Relaxed point defects in Sc2TeS2 (Immm)

Each is one defect in a periodic cell, named by the atoms that it adds and removes. Nearby atoms may have rearranged, and its site needn't be the most stable one. Unless it was free, the lattice is the bulk crystal's, which may come from another functional.

Sc in place of one S atom (S19Sc21Te10, charge +1), loosely relaxed in r2SCAN+rVV10:
50
Lattice="-3.8989 10.1577 0 -5.8483 -7.6183 -6.2677 -9.7472 -2.5394 6.2677" pbc="T T T"
Sc -5.861 -2.555 -4.176
Sc -9.815 2.53 -4.219
Sc -9.74 -2.551 -4.075
S -9.739 0.009 -3.89
S -5.883 0.02 -3.877
S -9.749 -5.076 -3.85
S -5.846 -5.117 -3.842
S -11.734 2.526 -2.488
S -11.696 -7.617 -2.427
S -7.788 -2.56 -2.408
S -11.672 -2.526 -2.383
S -3.928 -2.51 -2.435
Sc -3.899 0.035 -2.261
Sc -7.815 -5.121 -2.183
Sc -7.814 -0.088 -2.242
Sc -15.632 0.004 -2.17
Sc -11.749 -0.002 -2.249
Sc -7.824 5.18 -2.227
Sc -11.657 -5.082 -2.088
Te -9.711 0.342 -0.071
Sc -7.743 2.556 -0.059
Te -9.723 -5.164 0.007
Te -13.66 -5.072 -0.007
Te -17.572 0.032 -0.015
Te -13.641 0.008 -0.044
Te -1.995 0.038 -0.049
Te -5.923 0.197 -0.049
Te -9.715 4.798 -0.027
Te -5.908 4.889 -0.013
Te -2.01 5.042 0.001
Sc -15.578 0.004 2.04
Sc -11.703 -5.077 2.12
Sc -11.706 0.019 2.136
Sc -3.923 0.006 2.15
Sc -11.728 5.072 2.211
S -7.802 -2.557 2.347
Sc -7.809 -0.044 2.262
Sc -7.814 5.105 2.292
S -7.839 7.62 2.335
S -11.68 -2.53 2.35
S -15.629 2.517 2.421
S -11.709 2.543 2.419
S -7.786 2.538 2.459
S -13.665 0.009 3.779
S -9.801 0.003 3.838
S -13.693 5.074 3.859
S -9.8 5.079 3.873
Sc -9.751 -2.532 4.087
Sc -13.666 2.538 4.063
Sc -9.813 2.539 4.168

Sc in place of one S atom (S19Sc21Te10, charge +3), loosely relaxed in r2SCAN+rVV10:
50
Lattice="-3.8989 10.1577 0 -5.8483 -7.6183 -6.2677 -9.7472 -2.5394 6.2677" pbc="T T T"
Sc -5.866 -2.543 -4.182
Sc -9.81 2.537 -4.208
Sc -9.745 -2.547 -4.099
S -9.756 0.012 -3.88
S -5.88 0.026 -3.866
S -9.761 -5.07 -3.827
S -5.848 -5.106 -3.839
S -3.926 -2.498 -2.452
S -11.736 2.531 -2.481
S -11.698 -7.616 -2.443
S -7.795 -2.56 -2.42
S -11.697 -2.523 -2.419
Sc -7.807 -0.1 -2.266
Sc -7.816 -5.115 -2.186
Sc -11.731 0.015 -2.227
Sc -3.887 0.038 -2.246
Sc -7.824 5.208 -2.235
Sc -11.654 -5.079 -2.066
Sc -15.631 0.001 -2.119
Te -9.703 0.313 -0.065
Sc -7.769 2.54 -0.07
Te -9.713 -5.133 -0.001
Te -13.664 -5.028 -0.016
Te -17.572 0.006 0
Te -13.617 -0.033 -0.04
Te -1.997 0.062 -0.038
Te -5.908 0.245 -0.046
Te -9.715 4.758 -0.027
Te -5.923 4.824 -0.024
Te -2.019 5.073 -0.002
Sc -15.556 0.007 2.031
Sc -11.702 -5.079 2.104
Sc -11.703 0.005 2.132
Sc -3.908 0.031 2.131
Sc -7.81 -0.107 2.236
Sc -11.737 5.05 2.184
Sc -7.821 5.171 2.241
S -7.806 -2.577 2.401
S -11.677 -2.53 2.378
S -15.648 2.521 2.425
S -11.707 2.531 2.442
S -7.849 7.639 2.367
S -7.796 2.535 2.455
S -13.658 0.01 3.77
S -9.764 -0.005 3.824
S -13.687 5.063 3.836
S -9.775 5.072 3.837
Sc -9.772 -2.553 4.13
Sc -13.664 2.533 4.065
Sc -9.829 2.53 4.197

Sc in place of one S atom (S19Sc21Te10, charge +5), loosely relaxed in r2SCAN+rVV10:
50
Lattice="-3.8989 10.1577 0 -5.8483 -7.6183 -6.2677 -9.7472 -2.5394 6.2677" pbc="T T T"
Sc -9.96 2.544 -4.472
Sc -5.85 -2.557 -4.272
Sc -9.725 -2.573 -4.138
S -9.619 0.04 -3.898
S -5.976 0.08 -3.907
S -5.741 -5.163 -3.807
S -9.74 -5.082 -3.831
S -11.698 2.502 -2.599
S -11.685 -7.619 -2.479
S -7.75 -2.665 -2.45
S -3.935 -2.395 -2.51
S -11.646 -2.518 -2.435
Sc -3.916 0.112 -2.382
Sc -11.653 0.007 -2.34
Sc -7.785 -5.191 -2.206
Sc -7.779 -0.304 -2.203
Sc -15.603 0 -2.188
Sc -11.599 -5.082 -2.054
Sc -7.814 5.416 -2.141
Te -2.081 0.103 -0.171
Te -13.508 0.153 -0.164
Te -9.663 0.323 -0.096
Te -5.909 0.383 -0.112
Te -9.676 -5.279 -0.007
Te -13.639 -5.002 -0.046
Te -17.557 0.035 -0.04
Te -9.689 4.766 -0.023
Te -5.917 4.756 -0.039
Te -2.023 4.86 -0.025
Sc -7.817 2.56 0.107
Sc -15.383 0.033 1.786
Sc -11.674 -5.083 2.051
Sc -11.651 0.016 2.099
Sc -3.934 0.03 2.084
Sc -7.793 -0.128 2.22
Sc -11.73 5.041 2.198
S -11.658 -2.522 2.295
Sc -7.805 5.184 2.28
S -7.827 7.636 2.301
S -7.789 -2.584 2.351
S -11.677 2.537 2.433
S -15.723 2.483 2.472
S -7.789 2.539 2.53
S -13.654 0.04 3.662
S -9.739 -0.008 3.799
S -13.693 5.063 3.826
S -9.763 5.077 3.86
Sc -9.767 -2.548 4.046
Sc -13.656 2.544 4.037
Sc -9.839 2.528 4.211

Sc in place of one S atom (S19Sc21Te10, charge -1), relaxed in r2SCAN+rVV10:
50
Lattice="-3.8989 10.1577 0 -5.8483 -7.6183 -6.2677 -9.7472 -2.5394 6.2677" pbc="T T T"
Sc -9.795 2.517 -4.219
Sc -9.702 -2.556 -4.056
Sc -5.836 -2.556 -4.14
S -9.767 0.002 -3.982
S -5.874 0.015 -3.952
S -9.763 -5.08 -3.89
S -5.836 -5.121 -3.897
S -11.708 2.523 -2.48
S -11.673 -7.622 -2.441
S -11.647 -2.524 -2.358
S -7.749 -2.547 -2.372
S -3.88 -2.508 -2.439
Sc -7.817 -5.105 -2.255
Sc -7.829 -0.074 -2.337
Sc -11.757 -0.002 -2.341
Sc -3.893 0.029 -2.321
Sc -7.82 5.176 -2.277
Sc -15.613 0.005 -2.225
Sc -11.669 -5.069 -2.148
Te -13.626 0.024 -0.083
Te -1.975 0.048 -0.087
Te -17.557 0.062 -0.055
Te -9.698 0.274 -0.116
Te -5.886 0.261 -0.101
Sc -7.789 2.561 -0.117
Te -9.706 -5.188 -0.027
Te -13.651 -5.092 -0.023
Te -9.686 4.851 -0.049
Te -5.892 4.866 -0.049
Te -1.974 5.016 -0.022
Sc -15.574 -0.002 2.03
Sc -11.679 -5.084 2.116
Sc -11.689 0.014 2.104
Sc -3.881 0.009 2.134
Sc -7.771 -0.03 2.206
Sc -11.71 5.071 2.174
Sc -7.768 5.103 2.247
S -7.784 -2.552 2.303
S -11.647 -2.531 2.279
S -7.853 7.619 2.264
S -15.597 2.513 2.382
S -11.675 2.544 2.38
S -7.774 2.537 2.416
S -13.636 0.009 3.731
S -9.773 0.002 3.786
S -13.671 5.074 3.836
S -9.773 5.073 3.841
Sc -13.638 2.528 4.043
Sc -9.741 -2.535 4.052
Sc -9.795 2.54 4.144

Sc in place of one S atom (S19Sc21Te10, charge +2, atomic moments summing to 0.7 μB), loosely relaxed in r2SCAN+rVV10:
50
Lattice="-3.8989 10.1577 0 -5.8483 -7.6183 -6.2677 -9.7472 -2.5394 6.2677" pbc="T T T"
Sc -5.865 -2.548 -4.176
Sc -9.811 2.533 -4.221
Sc -9.742 -2.549 -4.092
S -9.748 0.01 -3.884
S -5.886 0.023 -3.872
S -9.757 -5.076 -3.83
S -5.847 -5.111 -3.837
S -11.729 2.53 -2.491
S -11.695 -7.619 -2.443
S -7.793 -2.558 -2.414
S -11.679 -2.524 -2.4
S -3.928 -2.507 -2.447
Sc -7.811 -5.115 -2.179
Sc -7.81 -0.086 -2.243
Sc -11.736 0.007 -2.231
Sc -3.899 0.032 -2.249
Sc -7.825 5.184 -2.215
Sc -11.66 -5.081 -2.074
Sc -15.633 0.001 -2.139
Te -9.72 0.32 -0.073
Sc -7.76 2.556 -0.075
Te -9.717 -5.155 0.004
Te -13.665 -5.066 -0.012
Te -17.57 0.033 -0.011
Te -13.628 -0.013 -0.039
Te -2.004 0.038 -0.045
Te -5.897 0.213 -0.047
Te -9.726 4.801 -0.019
Te -5.903 4.878 -0.016
Te -2.008 5.05 -0.003
Sc -15.571 0.005 2.031
Sc -11.705 -5.08 2.108
Sc -11.698 0.013 2.125
Sc -3.915 0.013 2.134
Sc -7.811 -0.051 2.226
Sc -11.726 5.069 2.19
Sc -7.816 5.117 2.251
S -7.807 -2.559 2.384
S -11.683 -2.531 2.368
S -15.643 2.518 2.431
S -11.708 2.54 2.437
S -7.844 7.624 2.364
S -7.792 2.539 2.469
S -13.659 0.007 3.761
S -9.781 -0.003 3.824
S -13.686 5.068 3.837
S -9.785 5.074 3.855
Sc -9.765 -2.542 4.116
Sc -13.667 2.533 4.072
Sc -9.821 2.532 4.186

Sc in place of one S atom (S19Sc21Te10, charge +4, atomic moments summing to 0.4 μB), loosely relaxed in r2SCAN+rVV10:
50
Lattice="-3.8989 10.1577 0 -5.8483 -7.6183 -6.2677 -9.7472 -2.5394 6.2677" pbc="T T T"
Sc -9.884 2.544 -4.364
Sc -5.851 -2.553 -4.237
Sc -9.722 -2.56 -4.13
S -9.683 0.024 -3.922
S -5.915 0.047 -3.925
S -9.743 -5.073 -3.835
S -5.793 -5.129 -3.84
S -11.706 2.521 -2.563
S -11.691 -7.618 -2.486
S -3.921 -2.458 -2.489
S -7.764 -2.598 -2.439
S -11.663 -2.518 -2.437
Sc -7.783 -0.18 -2.267
Sc -11.681 0.015 -2.303
Sc -3.898 0.068 -2.334
Sc -7.794 -5.146 -2.204
Sc -15.608 0.001 -2.178
Sc -7.811 5.291 -2.205
Sc -11.623 -5.082 -2.076
Te -13.563 0.122 -0.117
Te -2.024 0.124 -0.122
Te -9.67 0.309 -0.103
Te -5.907 0.315 -0.1
Te -9.687 -5.248 -0.016
Te -13.642 -5.033 -0.043
Te -17.555 0.032 -0.034
Sc -7.791 2.556 -0.023
Te -9.698 4.779 -0.034
Te -5.905 4.802 -0.039
Te -2.007 4.909 -0.027
Sc -15.456 0.021 1.888
Sc -11.678 -5.086 2.067
Sc -11.665 0.01 2.095
Sc -3.919 0.034 2.089
Sc -7.794 -0.117 2.195
Sc -11.726 5.041 2.182
Sc -7.804 5.172 2.248
S -11.664 -2.53 2.314
S -7.827 7.637 2.316
S -7.787 -2.583 2.352
S -15.67 2.503 2.432
S -11.682 2.532 2.428
S -7.786 2.538 2.464
S -13.649 0.019 3.692
S -9.738 -0.009 3.786
S -13.681 5.062 3.824
S -9.759 5.074 3.843
Sc -13.65 2.535 4.044
Sc -9.759 -2.55 4.059
Sc -9.82 2.525 4.186

Sc in place of one Te atom (S20Sc21Te9, charge +1), loosely relaxed in r2SCAN+rVV10:
50
Lattice="-3.8989 10.1577 0 -5.8483 -7.6183 -6.2677 -9.7472 -2.5394 6.2677" pbc="T T T"
Sc -9.738 -2.51 -4.155
Sc -5.823 -2.512 -4.197
Sc -9.699 -7.608 -3.97
Sc -9.731 2.548 -4.034
S -9.723 -5.068 -3.907
S -5.84 -5.052 -3.781
S -9.73 0.025 -3.779
S -5.843 0.049 -3.767
S -11.708 -2.537 -2.489
S -7.759 -2.532 -2.483
S -3.921 -2.513 -2.467
S -11.69 -7.586 -2.354
Sc -11.724 -5.051 -2.304
Sc -7.846 -5.036 -2.186
Sc -15.614 0.021 -2.132
Sc -11.736 0.002 -2.142
Sc -7.762 -0.036 -2.109
Sc -3.898 0.012 -2.061
S -11.565 2.563 -2.135
S -7.944 2.567 -2.111
Sc -7.783 5.141 -2.145
Te -13.627 -5.031 -0.096
Te -9.761 -4.934 -0.051
Te -9.754 -0.328 0.022
Te -13.676 -0.156 0.039
Sc -9.773 2.588 -0.014
Te -5.858 5.334 -0.038
Te -1.938 -0.051 0.096
Te -17.531 -0.036 0.078
Te -5.806 -0.021 0.06
Sc -11.7 -5.04 2.078
S -11.563 2.568 2.115
S -7.945 2.578 2.138
Sc -7.757 5.146 2.125
Sc -11.726 5.166 2.078
Sc -15.563 0.016 2.184
Sc -11.709 -0.025 2.18
Sc -7.757 0.019 2.176
S -15.648 2.542 2.423
S -7.84 7.648 2.418
S -11.695 -2.531 2.519
S -7.8 -2.51 2.464
S -13.613 5.076 3.744
S -9.763 5.095 3.712
S -9.748 0.021 3.843
S -13.627 0.046 3.868
Sc -9.757 2.564 4.038
Sc -13.687 2.576 4.089
Sc -9.747 -2.521 4.197
Te -11.712 2.644 6.19

Sc in place of one Te atom (S20Sc21Te9, charge +3), relaxed in r2SCAN+rVV10:
50
Lattice="-3.8989 10.1577 0 -5.8483 -7.6183 -6.2677 -9.7472 -2.5394 6.2677" pbc="T T T"
Sc -9.733 -2.497 -4.212
Sc -5.825 -2.503 -4.203
Sc -9.733 2.549 -4.025
S -9.702 -5.072 -3.858
S -5.841 -5.058 -3.775
S -9.74 0.021 -3.771
S -5.841 0.05 -3.767
S -11.722 -2.549 -2.555
S -7.777 -2.524 -2.498
S -3.922 -2.513 -2.475
S -11.714 -7.572 -2.393
Sc -11.657 -5.042 -2.188
Sc -7.83 -5.012 -2.193
Sc -7.75 5.15 -2.191
Sc -15.619 0.005 -2.072
Sc -11.734 -0.028 -2.134
Sc -7.762 -0.033 -2.139
Sc -3.891 0.014 -2.065
S -11.542 2.56 -2.098
S -7.952 2.57 -2.086
Te -13.632 -4.931 -0.098
Te -5.877 5.358 -0.056
Te -9.724 -4.964 -0.041
Te -9.754 -0.327 0.029
Te -13.657 -0.181 0.038
Sc -9.732 2.549 0.018
Te -17.545 -0.072 0.094
Te -1.938 -0.083 0.102
Te -5.84 -0.029 0.051
Sc -11.71 -5.036 2.086
S -11.552 2.571 2.098
S -7.957 2.574 2.106
Sc -11.746 5.159 2.111
Sc -7.776 5.171 2.076
Sc -15.546 0.013 2.168
Sc -11.724 -0.031 2.207
Sc -7.771 -0.018 2.215
Sc -3.94 0.026 2.165
S -15.634 2.543 2.395
S -11.689 -2.528 2.525
S -7.796 -2.511 2.483
S -7.813 7.677 2.487
S -9.751 5.106 3.675
S -13.628 5.074 3.754
S -13.635 0.046 3.878
S -9.75 0.025 3.858
Sc -9.757 2.565 4.037
Sc -13.689 2.572 4.082
Sc -9.753 -2.528 4.217
Te -11.704 2.641 6.175

Sc in place of one Te atom (S20Sc21Te9, charge +5), relaxed in r2SCAN+rVV10:
50
Lattice="-3.8989 10.1577 0 -5.8483 -7.6183 -6.2677 -9.7472 -2.5394 6.2677" pbc="T T T"
Sc -6.035 -2.541 -4.297
Sc -9.851 -2.562 -4.115
Sc -9.836 2.434 -4.101
S -5.9 -5.145 -4.002
S -5.983 -0.043 -3.862
S -9.86 -5.106 -3.792
S -9.863 -0.06 -3.787
S -7.883 -2.617 -2.483
S -4.116 -2.595 -2.497
S -11.824 -7.647 -2.367
Sc -7.729 -5.116 -2.387
S -11.785 -2.621 -2.407
S -7.89 2.456 -2.404
Sc -11.96 -5.138 -2.324
Sc -4.034 0.086 -2.254
S -11.772 2.533 -2.342
Sc -7.893 4.904 -2.278
Sc -7.911 -0.087 -2.15
Sc -11.738 -0.051 -2.025
Sc -15.768 -0.028 -2.015
Te -2.128 5.056 -0.066
Te -13.648 -5.128 -0.034
Sc -4.08 -2.559 0.026
Te -2.149 -0.328 0.01
Te -5.885 -0.238 0.025
Te -17.722 -0.132 0.01
Te -13.753 -0.07 0.008
Te -9.803 -0.086 0.027
Te -9.896 5.269 -0.019
Te -6.055 5.343 -0.028
Sc -15.718 -0.053 2.097
Sc -11.792 -0.042 2.119
Sc -11.931 -5.106 2.214
Sc -7.94 -0.108 2.19
Sc -3.991 0.032 2.312
S -15.722 2.516 2.344
S -7.964 2.461 2.326
Sc -11.62 5.034 2.332
Sc -7.887 4.959 2.252
S -11.814 -2.596 2.394
S -11.776 2.526 2.369
S -7.888 -2.617 2.454
S -7.905 7.573 2.541
S -13.765 5.036 3.66
S -13.771 0.001 3.819
S -9.88 -0.074 3.854
S -9.785 5.014 3.946
Sc -13.755 2.524 4.006
Sc -9.867 -2.601 4.097
Sc -9.88 2.442 4.131

Sc in place of one Te atom (S20Sc21Te9, charge +2, atomic moments summing to 0.6 μB), loosely relaxed in r2SCAN+rVV10:
50
Lattice="-3.8989 10.1577 0 -5.8483 -7.6183 -6.2677 -9.7472 -2.5394 6.2677" pbc="T T T"
Sc -9.728 -2.496 -4.191
Sc -5.827 -2.514 -4.203
Sc -9.736 2.547 -4.044
S -9.714 -5.072 -3.879
S -5.842 -5.059 -3.769
S -9.728 0.027 -3.769
S -5.835 0.04 -3.765
S -11.71 -2.545 -2.524
S -7.771 -2.528 -2.488
S -3.918 -2.509 -2.474
S -11.697 -7.584 -2.376
Sc -11.714 -5.051 -2.254
Sc -7.841 -5.02 -2.189
Sc -7.757 5.153 -2.176
Sc -15.622 0.014 -2.101
Sc -11.729 -0.009 -2.131
Sc -7.751 -0.038 -2.116
Sc -3.89 0.019 -2.059
S -11.575 2.563 -2.145
S -7.947 2.572 -2.11
Te -13.644 -5.004 -0.091
Te -9.728 -4.961 -0.051
Te -9.749 -0.334 0.028
Te -13.656 -0.154 0.028
Sc -9.763 2.607 -0.007
Te -5.882 5.342 -0.041
Te -1.935 -0.067 0.096
Te -17.545 -0.049 0.09
Te -5.827 -0.013 0.055
Sc -11.705 -5.038 2.068
S -11.56 2.565 2.112
S -7.937 2.573 2.143
Sc -11.746 5.162 2.102
Sc -7.767 5.156 2.111
Sc -15.541 0.001 2.163
Sc -11.726 -0.036 2.192
Sc -7.765 0 2.19
Sc -3.89 0.006 2.232
S -15.634 2.534 2.415
S -11.691 -2.534 2.519
S -7.805 -2.516 2.478
S -7.828 7.654 2.455
S -9.763 5.104 3.694
S -9.756 0.033 3.844
S -13.627 5.082 3.752
S -13.631 0.051 3.879
Sc -9.754 2.571 4.046
Sc -13.677 2.576 4.1
Sc -9.752 -2.511 4.213
Te -11.693 2.639 6.182

Sc in place of one Te atom (S20Sc21Te9, charge +4, atomic moments summing to 0.7 μB), loosely relaxed in r2SCAN+rVV10:
50
Lattice="-3.8989 10.1577 0 -5.8483 -7.6183 -6.2677 -9.7472 -2.5394 6.2677" pbc="T T T"
Sc -6.037 -2.541 -4.301
Sc -9.853 -2.573 -4.109
Sc -9.83 2.436 -4.091
S -5.899 -5.143 -4.001
S -5.987 -0.041 -3.874
S -9.863 -5.119 -3.821
S -9.857 -0.062 -3.79
S -7.883 -2.615 -2.481
S -4.118 -2.588 -2.513
S -11.82 -7.643 -2.38
Sc -7.747 -5.123 -2.406
S -11.77 -2.62 -2.397
S -7.891 2.466 -2.393
Sc -11.96 -5.129 -2.345
S -11.764 2.537 -2.339
Sc -7.897 4.936 -2.257
Sc -7.904 -0.078 -2.151
Sc -4.044 0.05 -2.24
Sc -15.763 -0.019 -2.016
Sc -11.745 -0.048 -2.032
Te -2.127 5.039 -0.069
Te -13.638 -5.133 -0.038
Sc -4.112 -2.574 0.027
Te -2.119 -0.323 0.006
Te -5.913 -0.187 0.035
Te -17.717 -0.111 0.005
Te -13.749 -0.054 0.019
Te -9.808 -0.106 0.02
Te -9.936 5.237 -0.015
Te -6.026 5.325 -0.035
Sc -15.714 -0.055 2.111
Sc -11.798 -0.05 2.127
Sc -11.926 -5.109 2.217
Sc -7.94 -0.099 2.192
Sc -7.875 4.999 2.24
Sc -3.98 -0.007 2.291
S -7.966 2.468 2.313
Sc -11.625 5.033 2.339
S -11.814 -2.6 2.397
S -15.724 2.512 2.356
S -11.773 2.52 2.375
S -7.887 -2.618 2.455
S -7.897 7.572 2.559
S -13.765 5.034 3.676
S -13.775 -0.007 3.83
S -9.882 -0.071 3.859
S -9.787 5.022 3.946
Sc -13.756 2.516 4.007
Sc -9.871 -2.602 4.095
Sc -9.873 2.448 4.125
